Relaxed structures: In0.1875Ga0.8125As0.25Sb0.75/In0.1875Al0.75Ga0.0625As0.1875Sb0.8125 on GaSb(001)

Each layer is strained to the substrate's lattice, and an alloy is one quasirandom cell.

Bulk In0.1875Al0.75Ga0.0625As0.1875Sb0.8125, strained in its (001) plane (12 Al, 3 As, 1 Ga, 3 In and 13 Sb atoms), relaxed in r2SCAN+rVV10:
32
Lattice="8.6394 0 0 0 8.6394 0 0 0 12.3184" pbc="T T T"
In 8.615 8.541 0.657
Al 4.335 8.637 0.74
Al 8.537 4.416 0.753
Al 4.423 4.33 0.854
Sb 2.151 4.34 2.246
As 6.488 4.344 2.25
Sb 2.231 8.631 2.337
Sb 6.403 8.633 2.347
Al 6.45 2.293 3.717
Al 6.438 6.36 3.732
Al 2.197 2.205 3.831
Al 2.212 6.443 3.851
Sb 8.607 2.203 5.235
Sb 8.608 6.439 5.231
Sb 4.362 2.211 5.421
Sb 4.367 6.431 5.412
Al 4.341 8.62 6.937
In 8.619 8.638 6.905
In 8.545 4.323 7.018
Al 4.431 4.342 7.05
Sb 2.237 4.334 8.547
As 6.396 4.344 8.566
Sb 2.218 8.603 8.577
Sb 6.414 8.617 8.582
Al 6.44 2.276 9.942
Al 6.54 6.361 10.035
Al 2.19 2.18 10.063
Ga 2.095 6.43 10.135
Sb 8.597 2.275 11.481
As 8.599 6.345 11.474
Sb 4.357 2.2 11.59
Sb 4.344 6.445 11.578

A superlattice of the two layers (19 Al, 10 As, 20 Ga, 9 In and 38 Sb atoms), relaxed in r2SCAN:
96
Lattice="8.6394 0 0 0 8.6394 0 0 0 36.6001" pbc="T T T"
In 0.09 0.018 0.739
Ga 0.035 4.308 0.683
Ga 4.288 4.271 0.695
Ga 4.225 0.063 0.769
Sb 6.485 4.215 2.146
Sb 2.165 4.319 2.245
As 2.232 0.035 2.308
Sb 6.406 0.117 2.261
Ga 2.202 6.57 3.694
Ga 2.114 2.11 3.751
Ga 6.563 2.202 3.832
In 6.443 6.449 3.769
As 0.03 2.236 5.173
Sb 4.32 2.161 5.275
Sb 0.11 6.414 5.284
Sb 4.217 6.499 5.404
Ga 0.041 4.19 6.737
In 0.011 0.135 6.769
Ga 4.29 4.279 6.831
Ga 4.309 0.058 6.87
Sb 2.158 4.249 8.342
Sb 6.485 4.272 8.313
Sb 6.416 0.045 8.428
Sb 2.223 0.059 8.445
Ga 2.179 6.445 9.803
Ga 6.455 6.459 9.834
Ga 2.184 2.188 9.982
Ga 6.447 2.178 9.99
As 0.025 2.226 11.258
Sb 0.015 6.411 11.284
As 4.279 2.15 11.363
Sb 4.296 6.476 11.399
Ga 0.023 4.2 12.719
In 0.118 0.108 12.831
Ga 4.301 4.175 12.77
Ga 4.204 0.136 12.873
Sb 6.498 4.175 14.217
Sb 6.412 0.151 14.321
Sb 2.148 4.279 14.288
As 2.229 0.064 14.438
Ga 2.187 6.536 15.737
In 6.454 6.456 15.779
Ga 2.094 2.141 15.88
Ga 6.563 2.194 15.942
As 0.01 2.247 17.309
Sb 0.097 6.398 17.34
Sb 4.321 2.188 17.374
Sb 4.226 6.461 17.419
Al 4.292 0.019 18.881
In 0.028 0.099 18.85
Al 8.584 4.201 18.861
Al 4.392 4.304 18.958
As 6.492 4.29 20.322
Sb 6.393 0.006 20.449
Sb 2.159 4.271 20.402
Sb 2.251 0.029 20.542
Al 6.422 2.283 21.846
Al 6.462 6.337 21.796
Al 2.226 2.205 22.046
Al 2.197 6.421 21.955
Sb 8.601 6.427 23.341
Sb 8.588 2.202 23.361
Sb 4.38 6.416 23.488
Sb 4.385 2.206 23.599
In 8.611 8.63 25.016
In 8.542 4.321 25.141
Al 4.349 8.589 25.053
Al 4.441 4.357 25.173
Sb 2.242 4.336 26.663
As 6.395 4.347 26.685
Sb 2.219 8.598 26.684
Sb 6.414 8.609 26.699
Al 6.436 2.276 28.051
Al 6.538 6.359 28.144
Al 2.197 2.178 28.177
Ga 2.095 6.43 28.248
Sb 8.592 2.281 29.587
As 8.589 6.337 29.566
Sb 4.365 2.199 29.712
Sb 4.352 6.45 29.688
In 8.59 8.531 31.05
Al 8.523 4.43 31.175
Al 4.351 8.633 31.18
Al 4.434 4.341 31.283
Sb 2.146 4.367 32.638
As 6.487 4.36 32.705
Sb 2.202 8.61 32.706
Sb 6.423 8.626 32.795
Al 2.148 2.195 34.145
Al 6.472 2.294 34.155
Al 6.439 6.371 34.218
Al 2.194 6.458 34.257
Sb 0.012 2.248 35.669
Sb 4.285 2.17 35.713
Sb 8.635 6.399 35.712
Sb 4.317 6.483 35.854
